Relaxed surfaces of RuIr3O8 (Immm)

Miller indices refer to the conventional cell with roughly a = 6.4 Å, b = 6.4 Å, c = 6.4 Å. A slab's termination, or an adsorbate's site, needn't be the most stable one. Unless it was free, the lattice is the bulk crystal's, which may come from another functional.

A (001) slab with Cl added as an adsorbate (ClIr9O24Ru3, net moment 0.5 μB), relaxed in r2SCAN with the first 22 atoms held:
37
Lattice="6.301 0 0 0 6.3425 0 0 0 23.2079" pbc="T T F"
O 0 0 5.98
O 3.15 0 5.98
Ir 1.571 0 7.147
Ir 4.73 0 7.147
O 1.582 1.958 7.145
O 4.719 1.958 7.145
O 1.582 4.384 7.145
O 4.719 4.384 7.145
Ir 0 3.171 7.226
Ru 3.15 3.171 7.257
O 0 0 8.407
O 3.15 0 8.393
O 0 3.171 9.141
O 3.15 3.171 9.129
Ru 0 0 10.354
Ir 3.15 0 10.354
O 1.572 1.214 10.354
O 4.729 1.214 10.354
Ir 1.583 3.171 10.354
Ir 4.718 3.171 10.354
O 1.572 5.129 10.354
O 4.729 5.129 10.354
O 0 3.171 11.577
O 3.15 3.171 11.567
O 0 0 12.294
O 3.15 0 12.31
Ru 3.15 3.171 13.439
O 1.59 1.958 13.53
O 4.711 1.958 13.53
O 1.59 4.384 13.53
O 4.711 4.384 13.53
Ir 1.571 0 13.555
Ir 4.73 0 13.555
Ir 0 3.171 13.569
O 0 0 14.709
O 3.15 6.342 14.715
Cl 0 3.172 15.824
